Relaxed surfaces of LaB2C2 (P4/mbm)

Miller indices refer to the conventional cell with roughly a = 5.4 Å, c = 4.0 Å. A slab's termination, or an adsorbate's site, needn't be the most stable one. Unless it was free, the lattice is the bulk crystal's, which may come from another functional.

A (201) slab (20 B, 20 C and 10 La atoms), relaxed in r2SCAN:
50
Lattice="5.3886 0 0 0 9.6517 0 0 0 25.5846" pbc="T T F"
C 3.511 4.457 8.049
C 4.572 9.283 8.049
B 2.104 4.407 8.061
B 0.59 9.232 8.061
La 2.8 1.826 8.356
La 5.283 6.652 8.356
C 0.867 4.004 8.723
C 1.827 8.829 8.723
B 4.681 3.888 8.814
B 3.402 8.714 8.814
B 0.763 3.043 10.038
B 1.931 7.868 10.038
C 4.554 2.967 10.142
C 3.529 7.793 10.142
La 5.386 0.273 10.614
La 2.697 5.099 10.614
C 1.862 2.392 10.89
C 0.832 7.217 10.89
B 3.464 2.331 11.022
B 4.619 7.157 11.022
B 1.97 1.542 12.271
B 0.724 6.367 12.271
C 3.577 1.46 12.385
C 4.506 6.286 12.385
La 0 3.635 12.792
La 2.694 8.46 12.792
C 0.882 0.983 13.2
C 1.812 5.809 13.2
B 4.664 0.902 13.314
B 3.419 5.728 13.314
B 0.77 0.112 14.562
B 1.924 4.938 14.562
C 4.556 0.052 14.694
C 3.527 4.878 14.694
La 2.692 2.17 14.97
La 0.003 6.996 14.97
C 0.835 4.302 15.443
C 1.859 9.128 15.443
B 4.625 4.227 15.547
B 3.457 9.052 15.547
B 0.707 3.381 16.77
B 1.987 8.207 16.77
C 4.521 3.266 16.862
C 3.562 8.091 16.862
La 0.106 0.618 17.228
La 2.589 5.444 17.228
C 1.878 2.812 17.536
B 3.284 2.863 17.524
C 0.817 7.638 17.536
B 4.799 7.688 17.524

A (111) slab (16 B, 16 C and 8 La atoms), relaxed in r2SCAN:
40
Lattice="6.7132 0 0 2.3877 6.2742 0 0 0 25.6981" pbc="T T F"
C 4.549 5.45 8.306
B 6.933 2.466 8.517
La 4.293 3.011 8.644
La 8.892 6.078 8.644
B 2.462 0.624 8.822
C 1.652 1.931 8.771
C 6.943 3.994 8.771
B 6.009 5.216 8.822
B 1.559 3.389 9.443
C 3.84 0.333 9.629
C 2.4 3.969 10.601
B 4.736 0.951 10.681
C 6.024 0.347 11.437
C 4.63 2.37 11.437
La 1.938 1.332 11.497
B 3.721 3.604 11.457
La 6.485 4.475 11.497
B 2.529 5.333 11.457
B 5.916 1.764 12.21
C 3.814 4.944 12.351
C 6.774 2.356 13.347
B 4.673 5.536 13.488
B 1.346 1.967 14.241
La 4.104 2.825 14.201
B 6.867 3.695 14.241
La 8.65 5.968 14.201
C 2.177 0.679 14.261
C 5.959 4.93 14.261
B 3.464 0.074 15.017
C 1.475 3.331 15.097
C 4.361 0.692 16.069
B 2.316 3.911 16.255
B 5.739 0.402 16.876
B 4.58 2.084 16.876
C 3.645 3.305 16.927
C 2.223 5.368 16.927
La 1.697 1.222 17.054
La 6.296 4.289 17.054
B 3.656 4.834 17.181
C 6.04 1.85 17.392

A (001) slab (12 B, 12 C and 6 La atoms), relaxed in r2SCAN:
30
Lattice="5.3886 0 0 0 5.3886 0 0 0 27.651" pbc="T T F"
La 2.694 2.694 8.123
B 3.449 0.731 9.811
C 1.839 0.882 9.833
C 4.507 1.839 9.833
B 0.731 1.939 9.811
B 4.658 3.449 9.811
C 0.882 3.549 9.833
C 3.549 4.507 9.833
B 1.939 4.658 9.811
La 0 0 11.772
La 2.694 2.694 11.855
B 3.437 0.743 13.826
C 1.827 0.868 13.826
C 4.521 1.827 13.826
B 0.743 1.951 13.826
B 4.646 3.437 13.826
C 0.868 3.562 13.826
C 3.562 4.521 13.826
B 1.951 4.646 13.826
La 0 0 15.796
La 2.694 2.694 15.879
B 3.425 0.755 17.84
C 1.813 0.855 17.818
C 4.534 1.813 17.818
B 0.755 1.963 17.84
B 4.633 3.425 17.84
C 0.855 3.576 17.818
C 3.576 4.534 17.818
B 1.963 4.633 17.84
La 0 0 19.528

A (210) slab (40 B, 40 C and 20 La atoms), relaxed in r2SCAN:
100
Lattice="8.0073 0 0 0 12.0493 0 0 0 27.6893" pbc="T T F"
La 0 11.067 7.937
B 1.878 5.785 8.516
B 6.13 5.785 8.516
C 1.776 7.211 8.686
C 6.231 7.211 8.686
B 0.885 8.509 8.651
B 7.122 8.509 8.651
La 4.004 2.292 9.011
La 0 2.505 9.036
C 2.025 4.422 8.971
C 5.982 4.422 8.971
C 1.659 0.465 9.089
C 6.348 0.465 9.089
C 1.749 9.624 9.418
C 6.259 9.624 9.418
B 1.875 11.094 9.862
B 6.132 11.094 9.862
B 2.037 8.133 10.001
B 5.971 8.133 10.001
La 4.004 6.102 10.131
B 2.095 3.956 10.44
B 5.912 3.956 10.44
La 0 6.073 10.375
B 1.946 1.004 10.545
B 6.061 1.004 10.545
C 2.056 2.463 11.043
C 5.951 2.463 11.043
La 4.004 9.681 11.257
C 2.044 11.664 11.382
C 5.963 11.664 11.382
C 2.051 7.638 11.481
C 5.956 7.638 11.481
La 0 9.556 11.474
C 2.105 4.786 11.835
C 5.903 4.786 11.835
B 2.092 6.246 12.31
B 5.915 6.246 12.31
B 2.032 3.288 12.435
B 5.975 3.288 12.435
La 0 1.188 12.617
La 4.004 1.21 12.635
B 2.021 11.17 12.838
B 5.986 11.17 12.838
B 2.064 8.236 12.973
B 5.943 8.236 12.973
C 2.042 9.686 13.465
C 5.966 9.686 13.465
La 0 4.836 13.817
C 2.054 6.85 13.805
C 5.954 6.85 13.805
C 1.95 2.789 13.885
C 6.057 2.789 13.885
La 4.004 4.804 13.872
C 1.962 12.003 14.224
C 6.045 12.003 14.224
B 1.94 1.403 14.717
B 6.068 1.403 14.717
B 1.983 10.519 14.851
B 6.025 10.519 14.851
La 0 8.429 15.054
La 4.004 8.451 15.072
B 1.972 6.352 15.254
B 6.036 6.352 15.254
B 1.911 3.393 15.38
B 6.096 3.393 15.38
C 1.899 4.853 15.854
C 6.108 4.853 15.854
La 4.004 0.083 16.215
C 1.953 2.002 16.209
C 6.055 2.002 16.209
C 1.959 10.024 16.307
C 6.048 10.024 16.307
La 0 12.007 16.432
C 1.947 7.176 16.646
C 6.06 7.176 16.646
B 2.058 8.636 17.144
B 5.95 8.636 17.144
B 1.909 5.683 17.249
B 6.099 5.683 17.249
La 4.004 3.567 17.315
La 0 3.538 17.559
B 1.967 1.507 17.688
B 6.04 1.507 17.688
B 2.129 10.595 17.828
B 5.879 10.595 17.828
C 2.255 0.015 18.272
C 5.752 0.015 18.272
C 2.344 9.175 18.6
C 5.663 9.175 18.6
C 1.978 5.218 18.719
C 6.029 5.218 18.719
La 4.004 7.134 18.654
La 0 7.347 18.679
B 3.118 1.131 19.038
B 4.889 1.131 19.038
C 2.227 2.429 19.003
C 5.78 2.429 19.003
B 2.126 3.854 19.173
B 5.881 3.854 19.173
La 4.004 10.621 19.753

A (001) slab (12 B, 12 C and 6 La atoms), relaxed in r2SCAN with the first 10 atoms held:
30
Lattice="5.3886 0 0 0 5.3886 0 0 0 25.6492" pbc="T T F"
B 3.437 0.742 11.824
C 1.827 0.868 11.824
C 4.521 1.827 11.824
B 0.742 1.952 11.824
B 4.646 3.437 11.824
C 0.868 3.562 11.824
C 3.562 4.521 11.824
B 1.952 4.646 11.824
La 0 0 13.826
La 2.694 2.694 13.826
B 3.438 0.744 7.817
B 0.744 1.95 7.817
B 4.644 3.438 7.817
B 1.95 4.644 7.817
C 1.839 0.855 7.947
C 4.533 1.839 7.947
C 0.855 3.55 7.947
C 3.55 4.533 7.947
La 0 0 9.63
La 2.694 2.694 9.63
B 3.43 0.736 15.882
C 1.823 0.871 15.873
C 4.517 1.823 15.873
B 0.736 1.958 15.882
B 4.652 3.43 15.882
C 0.871 3.566 15.873
C 3.566 4.517 15.873
B 1.958 4.652 15.882
La 0 0 17.746
La 2.694 2.694 17.746

A (102) slab (24 B, 24 C and 12 La atoms), relaxed in r2SCAN with the first 23 atoms held:
60
Lattice="5.3886 0 0 0 11.4969 0 0 0 26.6406" pbc="T T F"
B 3.437 7.839 11.315
C 1.827 7.956 11.271
La 0 1.394 11.573
B 1.952 6.447 11.832
C 3.562 6.329 11.875
C 0.868 5.43 12.209
B 4.646 5.313 12.253
La 2.694 10.365 12.511
C 4.521 3.804 12.813
B 0.742 3.921 12.77
C 1.827 2.905 13.147
B 3.437 2.787 13.191
La 0 7.84 13.45
B 1.952 1.395 13.708
C 3.562 1.278 13.752
B 4.646 0.262 14.129
C 0.868 0.379 14.086
La 2.694 5.314 14.388
B 0.742 10.367 14.646
C 4.521 10.249 14.69
C 1.827 9.35 15.024
B 3.437 9.233 15.068
La 0 2.788 15.326
La 0.036 0.162 7.968
B 2.139 4.679 8.192
C 3.524 4.937 8.359
B 4.664 3.93 8.512
C 0.854 4.122 8.598
La 2.714 8.96 8.877
C 4.556 2.41 9.069
B 0.756 2.557 9.051
B 3.432 1.409 9.372
C 1.832 1.515 9.376
La 5.321 6.382 9.717
C 3.583 11.374 9.929
B 1.971 11.495 9.899
B 4.661 10.357 10.339
C 0.887 10.475 10.3
La 2.696 3.862 10.688
C 4.518 8.864 10.935
B 0.737 8.966 10.873
B 1.955 7.845 15.61
C 3.568 7.73 15.661
B 4.658 6.712 16.047
C 0.882 6.816 16.01
La 2.688 0.324 16.233
C 4.506 5.19 16.554
B 0.721 5.287 16.56
B 3.454 4.127 16.91
C 1.839 4.286 16.882
La 0.06 9.317 17.196
C 3.539 2.612 17.375
B 1.949 2.762 17.476
C 0.841 1.732 17.712
B 4.653 1.669 17.838
La 2.704 6.515 17.94
C 4.544 0.079 18.29
B 0.739 0.269 18.341
C 1.88 10.735 18.53
B 3.26 11.014 18.712

A (212) slab (28 B, 28 C and 14 La atoms), relaxed in r2SCAN with the first 25 atoms held:
70
Lattice="6.7132 0 0 2.3877 11.2462 0 0 0 26.2855" pbc="T T F"
C 6.986 10.389 11.422
C 3.828 1.888 11.644
C 2.435 5.685 11.696
La 4.325 9.409 11.67
C 8.378 8.43 11.918
B 2.536 7.206 12.227
B 8.278 9.994 12.306
La 6.488 6.368 12.44
B 4.698 2.742 12.573
B 3.727 5.53 12.652
C 4.598 4.307 12.962
La 1.938 3.327 13.209
C 3.828 7.052 13.183
C 2.435 10.849 13.236
C 5.991 2.348 13.457
B 6.861 1.124 13.767
B 5.89 3.912 13.846
La 4.1 0.286 13.979
B 4.698 7.906 14.113
B 3.727 10.694 14.192
C 4.598 9.471 14.501
C 1.44 0.97 14.723
La 1.938 8.491 14.749
C 6.76 4.766 14.775
C 5.991 7.512 14.997
La 1.928 2.108 7.99
C 0.251 0.113 8.309
B 6.182 1.367 8.301
B 2.658 9.824 8.525
C 6.243 2.77 8.621
La 6.702 10.287 8.688
C 4.097 9.342 8.856
C 4.578 6.544 9.145
B 4.044 10.912 9.076
B 4.886 8.082 9.221
La 2.22 7.249 9.338
B 7.082 3.72 9.473
B 6.075 6.449 9.631
C 6.985 5.247 9.909
C 2.414 0.538 10.139
La 4.41 4.276 10.073
C 6.274 8.007 10.057
C 1.671 3.28 10.361
B 2.548 2.056 10.671
B 1.563 4.843 10.768
La 6.516 1.174 10.954
B 7.103 8.829 11.036
B 3.726 0.376 11.114
B 6.877 6.287 15.3
B 5.866 9.065 15.405
La 4.066 5.455 15.463
B 2.327 1.832 15.611
B 1.348 4.609 15.75
C 2.212 3.38 15.996
C 1.469 6.147 16.246
C 6.705 9.888 16.374
C 3.636 1.441 16.467
La 6.248 2.432 16.497
B 4.536 0.225 16.772
B 3.492 2.977 16.904
La 4.081 10.673 17.105
B 2.3 6.984 17.237
B 8.109 9.814 17.185
C 6.019 0.103 17.273
C 2.21 8.55 17.524
C 4.415 3.92 17.656
La 6.299 7.538 17.742
B 3.663 8.109 17.878
C 3.717 6.589 17.997
B 4.141 5.222 18.123

A (112) slab (24 B, 24 C and 12 La atoms), relaxed in r2SCAN:
60
Lattice="7.6207 0 0 0 8.6084 0 0 0 26.2729" pbc="T T F"
La 0.019 0.228 8.075
C 5.717 3.817 8.696
C 0.663 2.575 8.774
C 3.171 2.643 8.824
B 4.694 2.634 8.787
B 6.743 2.656 8.822
B 1.912 3.503 8.788
C 5.718 1.451 9.212
B 1.968 1.671 9.172
La 3.837 5.215 9.484
La 7.568 5.193 9.574
C 1.89 0.349 9.941
B 5.665 0.126 9.952
B 0.849 7.846 10.479
C 4.467 7.837 10.508
C 6.924 7.844 10.465
B 2.948 7.852 10.466
B 5.694 6.927 10.985
C 1.903 6.787 11.073
La 3.818 1.839 11.348
La 0.006 1.869 11.424
B 1.908 5.409 11.724
C 5.719 5.578 11.704
C 0.686 4.484 12.237
C 3.136 4.473 12.205
B 4.67 4.484 12.234
B 6.77 4.492 12.261
B 1.911 3.551 12.725
C 5.72 3.401 12.83
La 3.809 7.08 13.14
La 7.62 7.114 13.133
C 1.91 2.185 13.443
B 5.722 2.035 13.548
B 0.859 1.102 14.039
B 2.96 1.094 14.012
C 4.496 1.102 14.036
C 6.946 1.113 14.068
B 5.719 0.177 14.549
C 1.909 0.008 14.569
La 3.816 3.718 14.849
La 0.007 3.747 14.925
C 5.713 7.407 15.2
B 1.884 7.268 15.288
B 4.659 6.349 15.794
B 6.759 6.343 15.807
C 0.656 6.357 15.765
C 3.113 6.351 15.808
C 5.7 5.237 16.332
B 1.855 5.46 16.321
La 3.757 0.393 16.699
La 0.026 0.371 16.789
B 5.778 3.916 17.101
C 1.908 4.135 17.061
C 6.982 2.944 17.449
B 5.722 2.083 17.485
B 2.932 2.93 17.451
B 0.884 2.952 17.486
C 4.474 3.011 17.499
C 1.907 1.769 17.577
La 3.829 5.358 18.198

A (212) slab (28 B, 28 C and 14 La atoms), relaxed in r2SCAN with the first 25 atoms held:
70
Lattice="6.7132 0 0 2.3877 11.2462 0 0 0 26.3929" pbc="T T F"
B 4.923 8.125 11.457
B 3.953 10.913 11.536
La 2.163 7.287 11.67
B 7.086 3.661 11.803
B 6.115 6.449 11.882
C 6.986 5.225 12.192
La 4.325 4.246 12.44
C 6.216 7.97 12.413
C 2.435 0.521 12.466
C 1.665 3.266 12.688
B 2.536 2.042 12.997
B 1.565 4.83 13.076
La 6.488 1.204 13.209
B 7.086 8.825 13.343
B 3.727 0.366 13.422
C 6.986 10.389 13.731
C 3.828 1.888 13.953
C 2.435 5.685 14.006
La 4.325 9.409 13.979
C 8.378 8.43 14.227
B 2.536 7.206 14.537
B 8.278 9.994 14.616
La 6.488 6.368 14.749
B 4.698 2.742 14.883
B 3.727 5.53 14.962
La 8.916 11.212 7.998
C 6.505 10.322 8.177
C 6.956 7.488 8.319
B 7.253 9.008 8.427
B 4.079 0.427 8.622
La 4.621 8.143 8.643
B 1.737 7.387 8.836
C 2.665 6.207 9.123
B 2.668 4.655 9.231
C 1.964 8.941 9.246
La 6.738 5.2 9.294
C 4.818 1.469 9.36
C 4.09 4.194 9.626
B 4.945 2.976 9.891
B 3.979 5.769 9.946
La 2.216 2.175 10.167
B 6.145 1.321 10.325
B 2.783 9.76 10.255
C 0.279 0.07 10.627
C 6.221 2.814 10.871
C 4.811 6.607 10.937
La 6.716 10.311 10.966
C 4.069 9.358 11.131
C 4.582 4.296 15.289
La 1.889 3.326 15.467
C 3.849 7.053 15.48
C 2.442 10.858 15.532
C 5.981 2.33 15.751
B 6.851 1.122 16.076
B 5.873 3.868 16.196
La 4.079 0.329 16.334
B 4.699 7.884 16.466
B 3.744 10.72 16.482
C 4.601 9.49 16.755
C 1.497 0.98 16.954
C 6.736 4.75 17.061
La 1.958 8.453 17.123
B 6.027 9.031 17.129
C 6.034 7.487 17.264
B 6.968 6.279 17.488
B 1.935 2.053 17.833
B 1.412 4.634 17.89
La 4.057 5.331 17.89
C 1.757 6.162 17.976
C 2.298 3.392 18.102

A (112) slab (24 B, 24 C and 12 La atoms), relaxed in r2SCAN with the first 24 atoms held:
60
Lattice="7.6207 0 0 0 8.6084 0 0 0 25.9575" pbc="T T F"
C 5.715 3.393 11.049
B 1.905 3.55 10.967
La 0 7.097 11.364
La 3.81 7.097 11.364
C 1.905 2.193 11.68
B 5.715 2.036 11.762
B 0.855 1.107 12.25
B 2.955 1.107 12.25
C 4.488 1.107 12.25
C 6.943 1.107 12.25
B 5.715 0.177 12.739
C 1.905 0.02 12.821
La 0 3.724 13.136
La 3.81 3.724 13.136
B 1.905 7.271 13.534
C 5.715 7.428 13.452
C 0.678 6.342 14.023
C 3.132 6.342 14.023
B 4.666 6.342 14.023
B 6.765 6.342 14.023
B 1.905 5.412 14.511
C 5.715 5.255 14.593
La 0 0.351 14.909
La 3.81 0.351 14.909
La 3.843 5.38 7.968
La 7.588 5.38 7.968
C 1.905 0.448 8.661
B 5.715 0.088 8.844
C 4.45 7.799 8.752
C 6.981 7.799 8.752
B 0.888 7.883 8.78
B 2.922 7.883 8.78
B 5.715 6.872 9.096
C 1.905 6.681 9.19
La 0.028 1.804 9.492
La 3.783 1.804 9.492
B 1.905 5.379 9.991
C 5.715 5.581 9.964
C 0.673 4.465 10.451
C 3.137 4.465 10.451
B 4.672 4.46 10.471
B 6.759 4.46 10.471
C 1.905 4.015 15.195
B 5.715 3.867 15.267
B 0.847 2.92 15.773
B 2.964 2.92 15.773
C 4.49 2.957 15.752
C 6.941 2.957 15.752
C 1.905 1.803 16.237
B 5.715 2.065 16.323
La 3.905 5.525 16.681
La 7.526 5.525 16.681
C 5.715 0.668 16.878
B 1.905 0.549 17.084
C 0.61 8.16 17.445
C 3.2 8.16 17.445
B 4.72 8.157 17.385
B 6.711 8.157 17.385
C 5.715 6.934 17.471
B 1.905 7.554 17.646

A (101) slab (32 B, 32 C and 16 La atoms), relaxed in r2SCAN:
80
Lattice="5.3886 0 0 0 13.4263 0 0 0 28.4949" pbc="T T F"
La 2.769 11.432 7.963
B 2.079 0.437 8.477
C 3.489 0.434 8.453
B 2.123 6.964 8.47
C 3.506 7.271 8.56
C 0.852 13.195 8.926
B 4.64 6.33 8.979
C 0.836 6.536 9.008
B 4.668 13.09 9.003
La 5.336 2.444 9.474
La 5.338 8.996 9.453
B 0.736 11.828 9.818
C 4.531 5.024 9.919
B 0.731 5.143 9.862
C 4.528 11.766 9.937
B 3.413 4.166 10.519
C 1.807 4.266 10.489
C 1.841 10.97 10.459
B 3.446 10.867 10.556
La 2.697 0.211 11.101
La 2.685 6.858 11.096
B 1.937 2.987 11.441
B 1.958 9.678 11.444
C 3.557 2.884 11.51
C 3.564 9.581 11.525
C 0.857 2.097 12.082
C 0.868 8.821 12.101
B 4.639 2.001 12.16
B 4.645 8.716 12.186
La 5.375 4.764 12.629
La 5.388 11.488 12.644
B 0.732 0.821 13.083
B 0.742 7.535 13.084
C 4.518 0.721 13.153
C 4.525 7.437 13.164
C 1.826 6.677 13.749
C 1.818 13.383 13.74
B 3.442 6.57 13.818
B 3.44 13.281 13.818
La 2.693 2.613 14.236
La 2.695 9.326 14.259
C 3.562 5.262 14.746
B 1.947 5.369 14.677
B 1.949 12.084 14.677
C 3.57 11.982 14.755
C 0.864 4.501 15.331
C 0.87 11.218 15.341
B 4.646 4.404 15.411
B 4.657 11.118 15.412
La 0.001 0.451 15.851
La 0.013 7.175 15.866
B 0.744 3.223 16.309
B 0.75 9.938 16.335
C 4.521 3.118 16.394
C 4.531 9.842 16.413
C 1.825 2.357 16.97
C 1.832 9.055 16.985
B 3.431 2.261 17.051
B 3.452 8.952 17.054
La 2.704 5.081 17.399
La 2.692 11.728 17.393
B 1.943 1.072 17.939
C 3.548 0.968 18.036
C 3.581 7.673 18.005
B 1.976 7.773 17.976
C 0.861 0.173 18.557
B 4.658 6.796 18.633
C 0.858 6.915 18.576
B 4.652 0.111 18.677
La 0.051 2.942 19.042
La 0.053 9.495 19.021
C 4.552 5.402 19.487
B 0.748 5.609 19.516
B 0.72 12.275 19.492
C 4.536 12.17 19.569
C 1.883 4.668 19.935
B 3.266 4.975 20.025
C 1.899 11.505 20.042
B 3.31 11.502 20.018
La 2.619 0.507 20.532

A (101) slab (16 B, 16 C and 8 La atoms), relaxed in r2SCAN with the first 15 atoms held:
40
Lattice="5.3886 0 0 0 6.7132 0 0 0 28.0521" pbc="T T F"
C 0.868 2.115 12.123
B 4.646 2.015 12.198
La 0 4.775 12.641
B 0.742 0.823 13.083
C 4.521 0.722 13.158
C 1.827 6.666 13.73
B 3.437 6.565 13.805
La 2.694 2.613 14.247
B 1.952 5.373 14.69
C 3.562 5.273 14.765
C 0.868 4.503 15.337
B 4.646 4.403 15.412
La 0 0.45 15.854
B 0.742 3.211 16.297
C 4.521 3.11 16.372
La 2.716 4.722 7.95
C 3.5 0.408 8.416
B 2.077 0.489 8.456
C 0.866 6.46 8.9
B 4.673 6.333 8.955
La 5.327 2.302 9.496
B 0.735 5.121 9.833
C 4.528 5.039 9.929
C 1.834 4.254 10.462
B 3.442 4.153 10.555
La 2.701 0.2 11.089
C 3.561 2.88 11.537
B 1.954 2.971 11.451
B 3.442 2.233 17.035
C 1.821 2.337 16.966
La 2.693 5.048 17.404
B 1.952 1.041 17.946
C 3.556 0.937 17.975
C 0.831 0.17 18.526
B 4.635 0.062 18.602
La 0.062 2.821 19.102
C 4.534 5.359 19.444
B 0.724 5.571 19.467
C 1.863 4.645 19.886
B 3.244 4.94 19.993
